Relaxed structures: GaTaO4

In GaTaO4, one Ga atom in 4 was replaced by Ca, Sc or Zr. All runs used one cell of 24 atoms, in which the atoms and the lattice relaxed.

Ca substituting for Ga in GaTaO4 (P2/c), 1 in 4, spin-polarized, relaxed in r2SCAN:
24
Lattice="-4.703 0 -5.1216 4.6756 0 -5.0124 4.6893 -5.6546 0.0546" pbc="T T T"
Ga -0.047 -0.938 -8.953
Ta 2.321 -3.834 -8.84
O 5.793 -5.1 -8.184
O 1.217 -2.109 -8.001
O 3.262 -3.332 -7.266
O -1.151 -0.756 -7.348
Ca 4.672 -4.67 -6.279
Ta 2.29 -1.809 -6.329
O -3.648 -0.651 -5.598
O 1.295 -3.503 -5.471
O 6.083 -3.332 -5.292
O 1.117 -0.756 -5.319
O 3.422 -2.241 -4.695
O -1.251 -2.109 -4.667
O 8.306 -4.973 -4.565
O 3.551 -5.1 -4.374
Ta 2.334 -3.8 -3.773
Ga 0.012 -0.938 -3.714
O 5.741 -4.973 -2.872
O 1.246 -2.241 -2.851
O 3.374 -3.503 -2.074
O -1.062 -0.651 -2.057
Ga 4.686 -4.727 -1.212
Ta 2.378 -1.809 -1.216

Ca substituting for Ga in GaTaO4 (P2/c), 1 in 4, spin-polarized, relaxed in PBEsol:
24
Lattice="-4.6902 0 -5.1115 4.6752 0 -5.0139 4.6827 -5.6588 0.0488" pbc="T T T"
Ga -0.027 -0.94 -8.942
Ta 2.328 -3.822 -8.835
O 5.785 -5.094 -8.182
O 1.228 -2.124 -7.991
O 3.282 -3.328 -7.26
O -1.135 -0.76 -7.337
Ca 4.673 -4.681 -6.28
Ta 2.289 -1.816 -6.33
O -3.634 -0.65 -5.589
O 1.307 -3.504 -5.475
O 6.065 -3.328 -5.299
O 1.116 -0.76 -5.32
O 3.42 -2.241 -4.69
O -1.247 -2.124 -4.666
O 8.292 -4.974 -4.574
O 3.562 -5.094 -4.377
Ta 2.336 -3.811 -3.773
Ga 0.009 -0.94 -3.715
O 5.744 -4.974 -2.874
O 1.252 -2.241 -2.855
O 3.364 -3.504 -2.07
O -1.06 -0.65 -2.054
Ga 4.681 -4.731 -1.217
Ta 2.382 -1.816 -1.216

Ca substituting for Ga in GaTaO4 (P2/c), 1 in 4, spin-polarized, relaxed in r2SCAN+rVV10:
24
Lattice="-4.6884 0 -5.1055 4.6669 0 -5.0021 4.6776 -5.6355 0.0517" pbc="T T T"
Ga -0.043 -0.937 -8.933
Ta 2.32 -3.825 -8.818
O 5.786 -5.091 -8.16
O 1.213 -2.108 -7.983
O -1.147 -0.745 -7.333
O 3.261 -3.318 -7.248
Ca 4.664 -4.651 -6.266
Ta 2.286 -1.798 -6.316
O -3.634 -0.644 -5.58
O 1.289 -3.487 -5.458
O 6.067 -3.318 -5.283
O 1.12 -0.745 -5.301
O 3.42 -2.238 -4.686
O -1.239 -2.108 -4.652
O 8.289 -4.961 -4.561
O 3.542 -5.091 -4.371
Ta 2.331 -3.789 -3.764
Ga 0.016 -0.937 -3.702
O 5.728 -4.961 -2.865
O 1.241 -2.238 -2.843
O 3.372 -3.487 -2.071
O -1.059 -0.644 -2.053
Ga 4.675 -4.708 -1.212
Ta 2.376 -1.798 -1.213

Sc substituting for Ga in GaTaO4 (P2/c), 1 in 4, relaxed in r2SCAN:
24
Lattice="-4.6206 0 -5.0195 4.6694 0 -4.9821 4.645 -5.6087 0.0187" pbc="T T T"
Ga 0.047 -0.93 -8.802
Ta 2.365 -3.813 -8.742
O 5.779 -5.008 -7.956
O 1.285 -2.148 -7.902
O -1.036 -0.673 -7.161
O 3.357 -3.387 -7.127
Ta 2.318 -1.789 -6.256
Sc 4.676 -4.657 -6.232
O -3.555 -0.646 -5.451
O 1.302 -3.454 -5.4
O 5.994 -3.387 -5.337
O 1.097 -0.673 -5.341
O 8.255 -4.957 -4.568
O 3.408 -2.181 -4.623
O -1.224 -2.148 -4.6
O 3.572 -5.008 -4.508
Ta 2.341 -3.794 -3.741
Ga 0.014 -0.93 -3.7
O 5.717 -4.957 -2.877
O 1.274 -2.181 -2.86
O 3.38 -3.454 -2.082
O -1.053 -0.646 -2.069
Ga 4.651 -4.695 -1.231
Ta 2.364 -1.789 -1.227

Sc substituting for Ga in GaTaO4 (P2/c), 1 in 4, relaxed in PBEsol:
24
Lattice="-4.6217 0 -5.0143 4.6711 0 -4.9775 4.6464 -5.604 0.0184" pbc="T T T"
Ga 0.048 -0.929 -8.791
Ta 2.366 -3.805 -8.734
O 5.781 -5.004 -7.943
O 1.287 -2.153 -7.895
O -1.034 -0.668 -7.15
O 3.36 -3.385 -7.117
Sc 4.677 -4.651 -6.226
Ta 2.318 -1.791 -6.249
O 1.302 -3.446 -5.394
O -3.554 -0.646 -5.446
O 5.995 -3.385 -5.336
O 1.096 -0.668 -5.34
O 8.257 -4.954 -4.564
O -1.226 -2.153 -4.594
O 3.407 -2.183 -4.618
O 3.573 -5.004 -4.51
Ta 2.342 -3.788 -3.738
Ga 0.014 -0.929 -3.698
O 5.719 -4.954 -2.875
O 1.277 -2.183 -2.858
O 3.381 -3.446 -2.082
O -1.056 -0.646 -2.067
Ga 4.653 -4.692 -1.231
Ta 2.366 -1.791 -1.227

Sc substituting for Ga in GaTaO4 (P2/c), 1 in 4, relaxed in r2SCAN+rVV10:
24
Lattice="-4.6072 0 -5.0039 4.6631 0 -4.9732 4.6351 -5.591 0.0153" pbc="T T T"
Ga 0.053 -0.929 -8.781
Ta 2.366 -3.805 -8.722
O 5.776 -5 -7.936
O 1.283 -2.146 -7.885
O 3.357 -3.372 -7.112
O -1.031 -0.664 -7.148
Sc 4.67 -4.638 -6.22
Ta 2.316 -1.778 -6.243
O 1.299 -3.439 -5.388
O -3.543 -0.639 -5.433
O 5.983 -3.372 -5.329
O 1.101 -0.664 -5.323
O 8.241 -4.947 -4.566
O 3.407 -2.178 -4.614
O -1.213 -2.146 -4.586
O 3.564 -5 -4.504
Ta 2.339 -3.785 -3.734
Ga 0.017 -0.929 -3.69
O 5.707 -4.947 -2.871
O 1.27 -2.178 -2.853
O 3.378 -3.439 -2.079
O -1.051 -0.639 -2.065
Ga 4.642 -4.678 -1.232
Ta 2.361 -1.778 -1.224

Zr substituting for Ga in GaTaO4 (P2/c), 1 in 4, relaxed in r2SCAN:
24
Lattice="-4.6572 0 -5.0901 4.6581 0 -5.0087 4.6577 -5.6258 0.0407" pbc="T T T"
Ga 0.008 -0.935 -8.937
Ta 2.33 -3.799 -8.816
O 5.751 -5.011 -8.023
O 1.253 -2.144 -7.988
O 3.357 -3.408 -7.177
O -1.048 -0.684 -7.246
Zr 4.658 -4.693 -6.271
Ta 2.265 -1.821 -6.32
O 1.273 -3.471 -5.453
O -3.581 -0.659 -5.549
O 5.959 -3.408 -5.365
O 1.049 -0.684 -5.378
O 3.387 -2.182 -4.66
O 8.247 -4.962 -4.572
O -1.252 -2.144 -4.635
O 3.565 -5.011 -4.519
Ta 2.329 -3.741 -3.767
Ga -0.007 -0.935 -3.687
O 5.727 -4.962 -2.88
O 1.272 -2.182 -2.873
O 3.385 -3.471 -2.08
O -1.076 -0.659 -2.066
Ga 4.658 -4.723 -1.222
Ta 2.393 -1.821 -1.214

Zr substituting for Ga in GaTaO4 (P2/c), 1 in 4, relaxed in PBEsol:
24
Lattice="-4.6588 0 -5.0874 4.653 0 -4.9999 4.6559 -5.6261 0.0438" pbc="T T T"
Ga 0.003 -0.934 -8.926
Ta 2.323 -3.792 -8.805
O 5.743 -5.01 -8.006
O 1.249 -2.149 -7.977
O 3.357 -3.408 -7.166
O -1.051 -0.68 -7.229
Zr 4.652 -4.692 -6.261
Ta 2.258 -1.828 -6.308
O -3.58 -0.659 -5.551
O 1.268 -3.468 -5.443
O 5.948 -3.408 -5.356
O 1.043 -0.68 -5.38
O 3.379 -2.185 -4.653
O 8.238 -4.962 -4.559
O -1.257 -2.149 -4.632
O 3.561 -5.01 -4.515
Ta 2.326 -3.738 -3.761
Ga -0.01 -0.934 -3.683
O 5.725 -4.962 -2.876
O 1.273 -2.185 -2.869
O 3.383 -3.468 -2.079
O -1.08 -0.659 -2.058
Ga 4.655 -4.725 -1.217
Ta 2.394 -1.828 -1.213

Zr substituting for Ga in GaTaO4 (P2/c), 1 in 4, relaxed in r2SCAN+rVV10:
24
Lattice="-4.6414 0 -5.0756 4.6495 0 -5.001 4.6454 -5.6086 0.0373" pbc="T T T"
Ga 0.014 -0.934 -8.92
Ta 2.33 -3.791 -8.798
O 5.744 -5.003 -8.008
O 1.249 -2.141 -7.974
O 3.355 -3.392 -7.164
O -1.042 -0.677 -7.237
Zr 4.65 -4.678 -6.261
Ta 2.261 -1.811 -6.309
O -3.566 -0.651 -5.533
O 1.269 -3.457 -5.443
O 5.946 -3.392 -5.357
O 1.052 -0.677 -5.359
O 3.384 -2.179 -4.654
O 8.228 -4.952 -4.57
O -1.239 -2.141 -4.622
O 3.556 -5.003 -4.513
Ta 2.326 -3.732 -3.76
Ga -0.004 -0.934 -3.676
O 5.714 -4.952 -2.875
O 1.267 -2.179 -2.866
O 3.383 -3.457 -2.077
O -1.073 -0.651 -2.062
Ga 4.646 -4.706 -1.222
Ta 2.391 -1.811 -1.211
